Relaxed structures from a DFT study of anatase TiO2 with 1 In for Ti and 1 Sb for Ti in 8 formula units; lowest arrangement found, stress-free

They can include metastable forms, forms that only their symmetry keeps from distorting, and reference structures, such as a clean host or a free molecule. Many lattices were held, and may come from another functional. Learned potentials proposed many of the starting structures, and made any amorphous part.

A crystal, started in the anatase structure (InTi6SbO16), loosely relaxed in PBEsol with the lattice free:
{"group": "P-42m", "cell": {"a": 5.399, "c": 9.866}, "sites": [["In", "1d", 0.5, 0.5, 0], ["O", "2g", 0, 0, 0.2128], ["O", "2h", 0.5, 0.5, 0.2251], ["O", "4m", 0, 0.5, 0.3013], ["O", "4n", 0.2427, 0.2427, 0.0596], ["O", "4n", 0.2487, 0.2487, 0.4614], ["Sb", "1a", 0, 0, 0], ["Ti", "2f", 0, 0.5, 0.5], ["Ti", "4n", 0.2535, 0.2535, 0.2632]]}

A crystal, started in the anatase structure (1 In, 16 O, 1 Sb and 6 Ti atoms), relaxed in PBEsol with the lattice free:
24
Lattice="3.8094 3.8284 0.0022 3.8097 -3.8287 0.007 -0.0112 0.0059 -9.8792" pbc="T T T"
Ti 0.015 0.028 -9.8
Ti 3.738 0.034 -9.796
O 3.786 -1.903 -9.469
O 3.81 1.925 -9.474
O 3.821 0.017 -7.888
O 7.601 0.01 -7.884
Ti 3.877 -1.898 -7.477
Ti 3.895 1.929 -7.468
O 1.895 1.914 -7.165
O 1.905 -1.877 -7.078
O 3.703 -1.918 -5.524
O 3.901 1.912 -5.526
Ti 1.903 -1.889 -4.995
In 1.899 1.887 -4.979
O 1.897 -0.119 -4.355
O 5.705 0.097 -4.39
O 1.903 -1.906 -2.82
O 1.9 1.878 -2.78
Ti 1.897 -0.045 -2.422
Sb 5.707 -0.016 -2.405
O 0.02 -0.014 -1.965
O 3.776 -0.012 -1.958
O 1.895 0.006 -0.399
O 5.708 0.007 -0.402

A crystal, started in the anatase structure (1 In, 16 O, 1 Sb and 6 Ti atoms), relaxed in r2SCAN+rVV10 with the lattice free:
24
Lattice="3.8125 3.8263 0.0022 3.8127 -3.8266 0.0065 -0.0105 0.0053 -9.8319" pbc="T T T"
Ti 0.017 0.022 -9.761
Ti 3.744 0.026 -9.758
O 3.786 -1.902 -9.431
O 3.819 1.923 -9.436
O 3.822 0.016 -7.846
O 7.61 0.01 -7.842
Ti 3.869 -1.898 -7.434
Ti 3.878 1.927 -7.428
O 1.9 1.914 -7.135
O 1.906 -1.878 -7.041
O 3.715 -1.919 -5.484
O 3.902 1.909 -5.487
Ti 1.907 -1.889 -4.979
In 1.904 1.888 -4.95
O 5.712 0.097 -4.37
O 1.902 -0.118 -4.347
O 1.904 -1.909 -2.778
O 1.902 1.887 -2.752
Ti 1.9 -0.045 -2.416
Sb 5.713 -0.013 -2.394
O 0.015 -0.009 -1.975
O 3.787 -0.008 -1.968
O 1.898 0.008 -0.394
O 5.714 0.001 -0.401

A crystal, started in the anatase structure (1 In, 16 O, 1 Sb and 6 Ti atoms), relaxed in LDA with the lattice free:
24
Lattice="3.7741 3.7971 -0.0013 3.7743 -3.7974 0.0061 -0.0053 0.0092 -9.8046" pbc="T T T"
Ti 0.032 0.02 -9.726
Ti 3.723 0.022 -9.725
O 3.757 -1.884 -9.401
O 3.785 1.913 -9.406
O 3.791 0.018 -7.827
O 7.533 0.015 -7.825
Ti 3.799 -1.881 -7.418
Ti 3.812 1.916 -7.418
O 1.887 1.9 -7.116
O 1.89 -1.857 -7.019
O 3.68 -1.9 -5.481
O 3.868 1.898 -5.484
Ti 1.889 -1.871 -4.96
In 1.888 1.873 -4.944
O 5.661 0.096 -4.365
O 1.887 -0.113 -4.326
O 1.889 -1.886 -2.804
O 1.888 1.865 -2.756
Ti 1.887 -0.035 -2.406
Sb 5.661 -0.01 -2.393
O 0.026 -0.011 -1.949
O 3.748 -0.01 -1.946
O 1.886 0.005 -0.397
O 5.661 0.006 -0.4
